Relaxed structures from a DFT study of one Sc atom on free-standing pristine monolayer 1H-WSe2

They can include metastable forms and reference structures, such as a clean host or a free molecule. Learned potentials proposed many of the starting structures, and made any amorphous part.

A slab (ScSe54W27, net moment 1 μB), relaxed in r2SCAN+rVV10:
82
Lattice="14.8463 8.5715 0 -14.8463 8.5715 0 0 0 17" pbc="T T F"
Se -1.642 0.959 5.925
Se 1.639 0.958 5.924
Se -6.6 3.812 5.894
Se -3.303 3.811 5.892
Se -0.001 3.799 5.924
Se 3.301 3.811 5.892
Se 6.598 3.812 5.894
Se -11.552 6.668 5.897
Se -8.255 6.67 5.895
Se -4.952 6.666 5.894
Se -1.652 6.663 5.897
Se 1.65 6.664 5.896
Se 4.95 6.666 5.893
Se 8.253 6.67 5.895
Se 11.55 6.668 5.896
Se -9.901 9.527 5.897
Se -6.6 9.525 5.891
Se -3.301 9.523 5.891
Se -0.001 9.517 5.894
Se 3.298 9.523 5.891
Se 6.598 9.525 5.89
Se 9.898 9.527 5.896
Se -4.949 12.381 5.89
Se -1.649 12.38 5.893
Se 1.647 12.38 5.893
Se 4.947 12.382 5.89
Se -0.001 15.235 5.891
W -3.312 1.92 7.568
W -0.001 1.905 7.6
W 3.308 1.919 7.568
W -8.252 4.763 7.558
W -4.951 4.763 7.562
W -1.67 4.763 7.569
W 1.667 4.764 7.568
W 4.949 4.763 7.561
W 8.25 4.763 7.558
W -9.903 7.622 7.564
W -6.602 7.621 7.558
W -3.304 7.621 7.559
W -0.001 7.614 7.564
W 3.301 7.621 7.559
W 6.599 7.621 7.558
W 9.901 7.622 7.564
W -8.246 10.478 7.559
W -4.95 10.477 7.556
W -1.651 10.474 7.558
W 1.648 10.474 7.558
W 4.948 10.477 7.556
W 8.243 10.478 7.559
W -3.301 13.33 7.559
W -0.001 13.333 7.561
W 3.299 13.33 7.559
W -1.642 16.174 7.568
W 1.639 16.174 7.568
Se -6.605 3.812 9.225
Se -3.31 3.815 9.246
Se 3.307 3.815 9.245
Se 6.602 3.812 9.225
Se -8.25 6.667 9.225
Se -4.955 6.67 9.226
Se -1.658 6.676 9.231
Se 1.656 6.676 9.232
Se 4.952 6.67 9.225
Se 8.248 6.667 9.224
Se -9.887 9.526 9.232
Se -6.597 9.525 9.224
Se -3.302 9.526 9.224
Se -0.001 9.523 9.224
Se 3.3 9.526 9.223
Se 6.594 9.525 9.224
Se 9.884 9.526 9.232
Se -4.95 12.379 9.224
Se -1.652 12.376 9.225
Se 1.649 12.376 9.225
Se 4.948 12.379 9.224
Se -3.304 15.227 9.231
Se -0.001 15.228 9.245
Se 3.301 15.228 9.231
Se -0.001 3.846 9.265
Se -13.168 9.506 9.265
Se 13.164 9.506 9.264
Sc -0.003 1.906 11.11

A slab (ScSe54W27, net moment 1 μB), relaxed in r2SCAN+rVV10:
82
Lattice="14.8463 8.5715 0 -14.8463 8.5715 0 0 0 17" pbc="T T F"
Se -6.612 3.817 6.02
Se -3.301 3.815 6.035
Se 3.299 3.814 6.035
Se 6.61 3.817 6.02
Se -1.648 6.643 6.033
Se 1.646 6.643 6.033
Se -8.271 6.677 6.033
Se -4.957 6.669 6.016
Se 4.955 6.669 6.016
Se 8.269 6.677 6.033
Se -9.894 9.522 6.034
Se -6.594 9.529 6.016
Se -3.299 9.517 6.016
Se -0.001 9.509 6.02
Se 3.296 9.517 6.016
Se 6.592 9.529 6.016
Se 9.891 9.522 6.034
Se -4.93 12.396 6.033
Se -1.654 12.378 6.035
Se 1.652 12.378 6.035
Se 4.928 12.396 6.033
Se -1.635 0.943 6.139
Se 1.633 0.943 6.139
Se -0.001 3.752 6.107
Se -11.599 6.696 6.108
Se 11.596 6.696 6.107
Se -0.001 15.256 6.139
W -3.348 1.932 7.704
W 3.346 1.932 7.704
W -8.258 4.767 7.693
W -4.964 4.772 7.688
W -1.663 4.759 7.722
W 1.66 4.759 7.722
W 4.962 4.772 7.688
W 8.256 4.767 7.693
W -9.895 7.632 7.722
W -6.602 7.624 7.685
W -3.303 7.614 7.685
W -0.001 7.609 7.693
W 3.301 7.614 7.685
W 6.6 7.624 7.685
W 9.893 7.632 7.722
W -8.234 10.484 7.688
W -4.944 10.477 7.685
W -1.652 10.46 7.688
W 1.65 10.46 7.688
W 4.942 10.477 7.685
W 8.232 10.484 7.688
W -3.292 13.325 7.722
W -0.001 13.279 7.704
W 3.29 13.325 7.722
W -0.001 1.882 7.827
W -13.219 7.631 7.827
W 13.217 7.631 7.827
Se -6.612 3.817 9.354
Se -3.337 3.841 9.377
Se -0.001 3.849 9.419
Se 3.335 3.841 9.377
Se 6.61 3.817 9.354
Se -11.515 6.648 9.418
Se 11.512 6.647 9.418
Se -8.237 6.668 9.365
Se -4.957 6.675 9.352
Se -1.658 6.677 9.365
Se 1.655 6.677 9.365
Se 4.955 6.675 9.352
Se 8.235 6.668 9.365
Se -9.853 9.54 9.378
Se -6.589 9.526 9.351
Se -3.304 9.514 9.352
Se -0.001 9.51 9.355
Se 3.302 9.514 9.352
Se 6.586 9.526 9.352
Se 9.851 9.54 9.378
Se -1.659 12.334 9.378
Se 1.657 12.334 9.378
Se -4.955 12.37 9.366
Se 4.953 12.37 9.366
Se -1.786 1.031 9.515
Se 1.784 1.031 9.515
Se -0.001 15.082 9.516
Sc -0.002 0.001 10.984

A slab (ScSe54W27, net moment 1 μB), relaxed in r2SCAN+rVV10:
82
Lattice="14.8463 8.5715 0 -14.8463 8.5715 0 0 0 17" pbc="T T F"
Se 1.638 0.946 5.923
Se -3.321 3.8 5.895
Se -0.024 3.8 5.892
Se 3.278 3.788 5.923
Se 6.58 3.8 5.892
Se -8.273 6.655 5.897
Se -4.976 6.658 5.896
Se -1.674 6.654 5.895
Se 1.627 6.652 5.897
Se 4.929 6.652 5.897
Se 8.229 6.655 5.895
Se 11.532 6.659 5.896
Se -9.928 9.518 5.923
Se -6.622 9.515 5.897
Se -3.321 9.513 5.892
Se -0.022 9.511 5.892
Se 3.278 9.505 5.896
Se 6.577 9.511 5.892
Se 9.877 9.513 5.892
Se 13.178 9.515 5.898
Se -4.969 12.372 5.895
Se -1.67 12.37 5.892
Se 1.63 12.368 5.895
Se 4.926 12.367 5.895
Se 8.226 12.369 5.892
Se -0.018 15.227 5.898
Se 3.278 15.223 5.892
W -0.031 1.908 7.568
W 3.278 1.893 7.598
W -4.973 4.751 7.559
W -1.672 4.751 7.562
W 1.61 4.752 7.567
W 4.946 4.751 7.568
W 8.228 4.751 7.563
W -9.927 7.591 7.567
W -6.624 7.61 7.565
W -3.323 7.609 7.559
W -0.024 7.61 7.56
W 3.278 7.603 7.565
W 6.58 7.609 7.56
W 9.879 7.609 7.56
W 13.18 7.61 7.565
W -8.259 10.48 7.568
W -4.967 10.466 7.56
W -1.671 10.465 7.558
W 1.628 10.462 7.559
W 4.928 10.461 7.559
W 8.227 10.464 7.558
W 11.523 10.466 7.56
W -3.318 13.323 7.56
W -0.022 13.318 7.56
W 3.278 13.321 7.562
W 6.577 13.318 7.56
W 1.637 16.163 7.568
Se -3.325 3.8 9.226
Se -0.03 3.803 9.245
Se 6.586 3.803 9.246
Se -8.266 6.644 9.232
Se -4.971 6.656 9.226
Se -1.675 6.658 9.226
Se 1.621 6.663 9.232
Se 4.935 6.663 9.232
Se 8.231 6.658 9.227
Se 11.527 6.656 9.226
Se -6.609 9.515 9.232
Se -3.318 9.513 9.226
Se -0.023 9.514 9.225
Se 3.278 9.511 9.226
Se 6.579 9.514 9.226
Se 9.874 9.513 9.226
Se 13.165 9.515 9.232
Se -4.965 12.372 9.227
Se -1.671 12.367 9.226
Se 1.628 12.364 9.226
Se 4.928 12.364 9.226
Se 8.227 12.367 9.225
Se -0.024 15.216 9.232
Se 3.278 15.217 9.245
Se 1.599 0.924 9.264
Se 3.278 3.833 9.264
Se -9.888 9.495 9.264
Sc 3.281 1.894 11.108

A slab (ScSe54W27, net moment 1 μB), relaxed in r2SCAN+rVV10:
82
Lattice="14.8463 8.5715 0 -14.8463 8.5715 0 0 0 17" pbc="T T F"
Se 1.546 1.219 6.318
Se 3.283 3.995 6.319
Se -8.094 6.56 6.317
Se 3.48 15.014 6.317
Se 6.587 3.818 6.379
Se -4.89 6.623 6.418
Se 4.938 6.739 6.419
Se 8.253 6.665 6.445
Se -9.974 9.481 6.41
Se -6.596 9.511 6.379
Se -3.297 9.531 6.446
Se -3.276 3.748 6.506
Se -0.051 3.852 6.492
Se -1.641 6.672 6.46
Se 1.616 6.733 6.454
Se 6.606 9.527 6.46
Se 9.93 9.496 6.517
Se -0.008 9.567 6.519
Se 3.256 9.575 6.507
Se 4.96 12.315 6.492
Se 8.289 12.319 6.452
Se -4.925 12.395 6.479
Se 13.186 9.399 6.673
Se -1.609 12.45 6.653
Se 1.536 12.436 6.674
Se -3.22 15.24 6.653
Se 0.294 15.409 7.264
W -12.198 8.194 7.844
W 3.238 2.194 8.015
W -9.675 7.423 8.013
W -8.27 10.464 8.019
W -8.19 4.731 8.106
W -4.934 4.74 8.121
W 8.203 4.744 8.094
W 1.652 4.827 8.107
W 4.94 4.811 8.052
W -6.559 7.588 8.05
W -3.3 7.612 8.106
W -0.022 7.64 8.149
W 3.287 7.643 8.122
W 6.59 7.621 8.106
W -4.987 10.448 8.094
W 8.255 10.447 8.147
W -0.073 2.001 8.207
W -1.663 4.795 8.16
W 9.829 7.596 8.18
W -1.703 10.43 8.182
W 4.97 10.448 8.16
W 1.626 10.474 8.236
W 11.532 10.458 8.235
W 3.348 13.222 8.207
W -3.361 13.298 8.255
W 13.085 7.594 8.516
W -0.079 13.251 8.517
Se -9.964 9.485 9.58
Se -6.664 9.498 9.716
Se -8.304 12.337 9.717
Se 1.712 1.201 9.816
Se -3.317 3.843 9.836
Se 0.003 3.92 9.832
Se 3.331 3.944 9.785
Se -11.29 6.595 9.818
Se -8.113 6.627 9.783
Se 8.157 6.616 9.796
Se -4.943 6.661 9.759
Se -1.676 6.694 9.811
Se 1.644 6.7 9.796
Se 4.947 6.674 9.76
Se -3.388 9.472 9.796
Se 3.319 9.493 9.838
Se 6.609 9.488 9.811
Se -5.074 12.309 9.807
Se 5.047 12.328 9.832
Se 8.275 12.359 9.794
Sc 1.101 15.862 9.756
Se -0.043 9.49 9.859
Se 9.846 9.504 9.857
Se -1.683 1.049 9.98
Se 11.273 6.61 9.956
Se -1.836 12.174 9.958
Se 1.716 12.307 9.982
Se -0.798 14.784 10.683

A slab (ScSe54W27, net moment 1 μB), relaxed in r2SCAN+rVV10:
82
Lattice="14.8463 8.5715 0 -14.8463 8.5715 0 0 0 17" pbc="T T F"
Se -0.332 15.047 6.649
Se 3.285 4.058 6.71
Se -8.04 6.531 6.709
Se 1.651 1.082 6.846
Se -3.285 3.778 6.836
Se -0.012 3.845 6.837
Se 6.555 3.813 6.836
Se -11.434 6.605 6.846
Se -4.894 6.619 6.829
Se 8.185 6.646 6.821
Se 11.409 6.611 6.819
Se -1.653 6.665 6.822
Se 1.609 6.746 6.827
Se 4.934 6.739 6.829
Se -6.617 9.485 6.836
Se -3.349 9.48 6.821
Se -0.043 9.536 6.831
Se 6.595 9.523 6.822
Se 9.886 9.482 6.831
Se 13.16 9.482 6.84
Se 3.278 9.552 6.835
Se -5.021 12.34 6.836
Se -1.767 12.29 6.819
Se 8.296 12.307 6.827
Se 1.595 12.372 6.84
Se 4.973 12.354 6.837
Se -9.917 9.513 6.878
W -0.082 1.942 8.501
W 3.269 2.409 8.503
W -4.926 4.716 8.501
W -1.654 4.777 8.501
W 4.919 4.844 8.502
W 8.187 4.754 8.502
W 1.644 4.859 8.501
W -9.476 7.342 8.502
W -6.542 7.553 8.502
W -3.289 7.593 8.501
W -0.038 7.648 8.5
W 6.581 7.642 8.501
W 9.812 7.575 8.501
W 13.017 7.562 8.5
W 3.271 7.663 8.501
W -11.655 8.51 8.503
W -4.986 10.428 8.501
W -1.73 10.425 8.5
W 8.253 10.429 8.501
W 11.536 10.439 8.501
W -8.236 10.483 8.503
W 1.612 10.486 8.5
W 4.96 10.466 8.5
W -0.14 13.207 8.5
W 3.29 13.245 8.501
W -3.383 13.285 8.501
W 6.679 13.281 8.501
Sc 1.062 15.852 8.5
Se -9.917 9.513 10.128
Se 1.65 1.082 10.158
Se -3.285 3.778 10.166
Se -0.013 3.845 10.165
Se 6.555 3.813 10.168
Se -11.434 6.603 10.157
Se -4.893 6.618 10.173
Se 8.185 6.647 10.181
Se 11.409 6.611 10.181
Se -1.653 6.665 10.179
Se 1.609 6.747 10.174
Se 4.934 6.74 10.173
Se -6.617 9.485 10.168
Se -3.348 9.48 10.181
Se -0.042 9.536 10.169
Se 6.594 9.523 10.179
Se 9.886 9.481 10.17
Se 13.16 9.481 10.161
Se 3.278 9.553 10.165
Se -5.02 12.34 10.166
Se -1.767 12.29 10.181
Se 8.296 12.307 10.175
Se 1.595 12.371 10.161
Se 4.973 12.353 10.164
Se 3.285 4.059 10.294
Se -8.039 6.53 10.294
Se -0.331 15.048 10.351

A slab (ScSe54W27, net moment 1 μB), relaxed in r2SCAN+rVV10:
82
Lattice="14.8463 8.5715 0 -14.8463 8.5715 0 0 0 17" pbc="T T F"
Se -11.267 6.621 6.317
Se -1.825 12.3 6.322
Se 5.11 12.302 6.326
Se -0.294 15.191 6.314
Se 4.939 6.664 6.45
Se -3.374 9.495 6.424
Se -0.019 9.529 6.384
Se 3.307 9.53 6.385
Se 6.66 9.498 6.426
Se 1.644 12.468 6.415
Se -6.532 3.805 6.46
Se -3.267 3.795 6.523
Se 6.553 3.795 6.521
Se 1.644 6.64 6.482
Se -8.192 6.69 6.499
Se -4.956 6.657 6.467
Se -1.653 6.662 6.45
Se 8.241 6.659 6.466
Se 11.477 6.69 6.496
Se -6.67 9.534 6.511
Se 9.956 9.536 6.512
Se -5.029 12.376 6.458
Se -1.553 1.024 6.675
Se 0.031 3.742 6.654
Se 3.256 3.742 6.654
Se -10.006 9.595 6.675
Se -13.202 9.187 7.26
W 1.642 15.048 7.837
W 1.643 10.5 8.024
W -0.284 13.239 8.016
W 3.569 13.243 8.02
W -3.312 7.624 8.111
W 6.599 7.625 8.111
W -0.012 7.665 8.098
W 3.299 7.666 8.098
W -4.982 10.475 8.127
W -1.704 10.457 8.056
W 4.989 10.459 8.058
W 8.269 10.476 8.129
W -3.36 13.299 8.111
W 6.646 13.299 8.114
W -3.296 1.927 8.24
W -4.927 4.77 8.154
W -1.671 4.831 8.184
W 4.958 4.833 8.183
W 8.213 4.771 8.153
W -9.787 7.634 8.21
W -6.57 7.615 8.166
W 9.856 7.616 8.165
W 13.072 7.632 8.208
W -8.263 10.499 8.239
W 1.643 4.834 8.256
W -0.037 2.014 8.516
W 3.326 2.014 8.517
Se 1.642 12.454 9.587
Se 0.003 9.592 9.721
Se 3.283 9.592 9.722
Se -6.574 3.798 9.802
Se -8.163 6.611 9.838
Se 11.449 6.609 9.835
Se -4.919 6.676 9.817
Se 8.206 6.676 9.816
Se -1.657 6.769 9.8
Se 1.643 6.81 9.81
Se 4.944 6.769 9.8
Sc -13.215 8.262 9.754
Se -6.568 9.524 9.842
Se -3.314 9.522 9.765
Se 6.6 9.522 9.766
Se 9.856 9.523 9.843
Se -1.756 12.285 9.788
Se 5.04 12.287 9.791
Se -4.986 12.37 9.8
Se -0.193 15.051 9.816
Se 3.472 15.06 9.817
Se -3.313 3.863 9.863
Se 6.6 3.864 9.862
Se -0.092 4.073 9.958
Se 3.38 4.075 9.957
Se -9.806 9.505 9.983
Se 13.096 9.503 9.983
Se 1.649 1.87 10.686

A slab (ScSe54W27, net moment 1 μB), relaxed in r2SCAN+rVV10:
82
Lattice="14.8463 8.5715 0 -14.8463 8.5715 0 0 0 17" pbc="T T F"
Se -10.951 6.995 6.068
Se -8.131 6.609 7.183
Se -4.926 6.661 7.249
Se -6.594 9.545 7.245
Se -9.93 9.688 7.214
Se 1.602 12.478 7.181
Se -3.302 3.801 7.311
Se -0.03 3.846 7.315
Se 3.265 3.865 7.296
Se 6.597 3.855 7.271
Se -1.664 6.691 7.272
Se 1.634 6.689 7.283
Se 4.942 6.699 7.277
Se 8.246 6.677 7.305
Se -3.31 9.541 7.267
Se 3.302 9.536 7.309
Se 6.618 9.503 7.298
Se 9.904 9.522 7.337
Se 0.004 9.553 7.287
Se 4.962 12.287 7.286
Se 8.265 12.346 7.286
Se -4.951 12.41 7.3
Se -1.685 12.387 7.326
Se -1.656 0.97 7.414
Se 1.604 0.975 7.443
Se 11.53 6.692 7.362
Se -0.088 15.226 7.417
W 2.395 14.911 7.698
W -9.833 7.659 8.688
W -4.952 4.78 8.944
W 4.941 4.81 8.94
W -6.582 7.617 8.896
W -3.318 7.639 8.932
W -0.018 7.64 8.942
W -8.258 10.495 8.908
W -4.964 10.484 8.935
W 6.59 13.312 8.911
W -3.324 1.928 9.022
W 3.321 2.003 8.99
W -1.678 4.821 8.967
W 1.62 4.814 8.975
W 8.233 4.771 8.961
W 3.286 7.628 8.954
W 6.592 7.616 8.967
W 9.857 7.618 9.008
W 4.989 10.424 8.99
W -1.671 10.47 8.955
W 1.644 10.514 8.971
W 8.241 10.465 8.981
W -3.323 13.337 9.003
W -0.046 13.251 9.032
W -0.065 2.046 9.071
W 13.085 7.643 9.114
W 3.328 12.977 9.052
Sc -13.659 7.982 9.522
Se 3.255 15.206 10.107
Se -8.312 6.701 10.488
Se -9.898 9.465 10.517
Se -6.605 3.839 10.603
Se 6.574 3.801 10.601
Se -3.33 3.866 10.646
Se 3.32 3.911 10.63
Se -4.975 6.69 10.598
Se -1.681 6.724 10.618
Se 1.628 6.713 10.628
Se 4.933 6.682 10.627
Se -6.624 9.516 10.575
Se -3.332 9.523 10.611
Se -0.003 9.523 10.614
Se 3.285 9.512 10.628
Se -4.989 12.361 10.633
Se -1.697 1.02 10.729
Se -0.053 3.961 10.683
Se 8.206 6.648 10.651
Se 11.437 6.65 10.72
Se 6.62 9.487 10.662
Se 9.865 9.536 10.674
Se -1.712 12.312 10.665
Se 1.601 12.31 10.736
Se 5.068 12.316 10.716
Se 1.665 1.365 10.932
Se -0.266 15.063 10.912

A slab (ScSe54W27, net moment 1 μB), relaxed in r2SCAN+rVV10:
82
Lattice="14.8463 8.5715 0 -14.8463 8.5715 0 0 0 17" pbc="T T F"
Se 1.641 1.334 6.648
Se -1.88 12.269 6.706
Se 5.161 12.269 6.705
Se -1.641 1.006 6.838
Se -6.519 3.805 6.824
Se -3.277 3.84 6.829
Se 6.559 3.841 6.829
Se -0.03 3.956 6.818
Se 3.311 3.956 6.818
Se -8.22 6.66 6.834
Se -4.958 6.67 6.819
Se -1.672 6.731 6.818
Se 1.641 6.748 6.833
Se 4.953 6.731 6.818
Se 8.24 6.671 6.819
Se 11.502 6.66 6.835
Se -6.641 9.528 6.833
Se -3.377 9.5 6.826
Se 6.658 9.5 6.826
Se 9.922 9.528 6.833
Se -9.923 9.577 6.838
Se -0.033 9.56 6.832
Se 3.314 9.56 6.832
Se -5.046 12.377 6.824
Se -0.121 15.174 6.843
Se 3.402 15.174 6.843
Se 1.64 12.405 6.873
W -3.283 1.933 8.498
W -0.05 2.088 8.499
W 3.332 2.088 8.499
W -8.172 4.718 8.498
W -4.915 4.781 8.498
W 8.196 4.781 8.498
W -1.663 4.857 8.498
W 1.641 4.858 8.498
W 4.944 4.857 8.498
W -6.592 7.615 8.498
W -3.336 7.623 8.498
W 6.617 7.623 8.498
W 9.873 7.615 8.498
W -9.832 7.673 8.499
W -0.032 7.676 8.498
W 3.313 7.676 8.498
W 13.113 7.673 8.499
Sc -13.206 8.299 8.501
W -8.282 10.505 8.498
W -5.008 10.479 8.498
W -1.744 10.461 8.498
W 1.641 10.463 8.498
W 5.025 10.461 8.498
W 8.29 10.479 8.498
W -0.46 13.109 8.498
W 3.742 13.109 8.498
W -3.393 13.29 8.498
W 1.641 14.412 8.499
Se 1.64 12.404 10.123
Se -1.642 1.006 10.16
Se -6.519 3.805 10.172
Se -3.277 3.841 10.168
Se 6.559 3.841 10.168
Se -0.03 3.957 10.179
Se 3.311 3.957 10.179
Se -8.22 6.66 10.162
Se -4.958 6.67 10.177
Se -1.672 6.731 10.178
Se 1.641 6.749 10.163
Se 4.953 6.731 10.178
Se 8.239 6.671 10.177
Se 11.501 6.66 10.162
Se -6.641 9.528 10.164
Se -3.377 9.5 10.17
Se 6.658 9.5 10.169
Se 9.922 9.528 10.164
Se -9.923 9.577 10.16
Se -0.033 9.56 10.164
Se 3.314 9.56 10.164
Se -5.046 12.377 10.172
Se -0.121 15.173 10.155
Se 3.403 15.173 10.155
Se -1.88 12.269 10.29
Se 5.161 12.269 10.29
Se 1.641 1.337 10.352

A slab (ScSe54W27, net moment 1 μB), relaxed in r2SCAN+rVV10:
82
Lattice="14.8463 8.5715 0 -14.8463 8.5715 0 0 0 17" pbc="T T F"
Se 3.304 15.117 5.731
Se -6.62 3.821 7.522
Se -3.302 3.801 7.547
Se 6.592 3.83 7.536
Se -8.306 6.687 7.502
Se -4.974 6.672 7.5
Se -1.662 6.67 7.516
Se 1.638 6.664 7.546
Se 4.941 6.686 7.523
Se 8.251 6.681 7.523
Se -6.623 9.547 7.519
Se -3.319 9.534 7.502
Se -0.009 9.523 7.525
Se 3.29 9.526 7.538
Se 6.602 9.533 7.515
Se -4.943 12.407 7.535
Se 4.929 12.369 7.507
Se 0.001 3.791 7.601
Se 3.287 3.828 7.595
Se 11.576 6.697 7.596
Se 9.915 9.539 7.552
Se -9.941 9.584 7.574
Se -1.642 12.401 7.577
Se 1.617 12.36 7.551
Se -1.613 0.951 7.666
Se -13.13 9.448 7.836
Se 0.08 15.268 7.785
W 2.713 15.334 7.902
W -4.965 4.78 9.18
W -1.677 4.8 9.212
W 4.962 4.81 9.211
W 8.242 4.782 9.196
W -6.618 7.628 9.172
W -3.324 7.629 9.168
W -0.023 7.627 9.194
W 3.295 7.631 9.201
W 6.598 7.635 9.185
W 9.867 7.631 9.216
W -9.858 7.683 9.182
W -8.249 10.503 9.214
W -4.962 10.482 9.18
W -1.678 10.453 9.189
W 1.631 10.459 9.215
W 4.963 10.473 9.199
W 8.238 10.486 9.191
W 3.314 13.189 9.222
W -3.313 13.34 9.233
W 6.557 13.342 9.179
W -3.31 1.924 9.252
W 1.64 4.798 9.252
W -0.014 13.265 9.313
W -0.036 1.982 9.366
W 3.353 2.019 9.354
W 13.122 7.639 9.367
Sc -13.65 7.901 10.004
Se 3.296 15.218 10.716
Se -6.619 3.833 10.837
Se -4.972 6.683 10.838
Se -6.594 9.522 10.849
Se -3.333 9.511 10.847
Se 6.61 3.84 10.875
Se -3.339 3.857 10.88
Se -0.056 3.94 10.94
Se 3.344 3.964 10.936
Se -8.252 6.673 10.856
Se -1.69 6.707 10.859
Se 1.633 6.72 10.88
Se 4.959 6.713 10.868
Se 8.218 6.677 10.869
Se 11.429 6.655 10.936
Se -9.854 9.54 10.928
Se -0.03 9.51 10.867
Se 3.307 9.524 10.864
Se 6.606 9.526 10.861
Se 9.857 9.543 10.885
Se -1.715 12.293 10.896
Se 1.651 12.319 10.932
Se 4.997 12.349 10.912
Se -4.976 12.372 10.865
Se -1.711 1.003 10.991
Se 1.689 1.393 11.269
Se -0.334 15.001 11.253
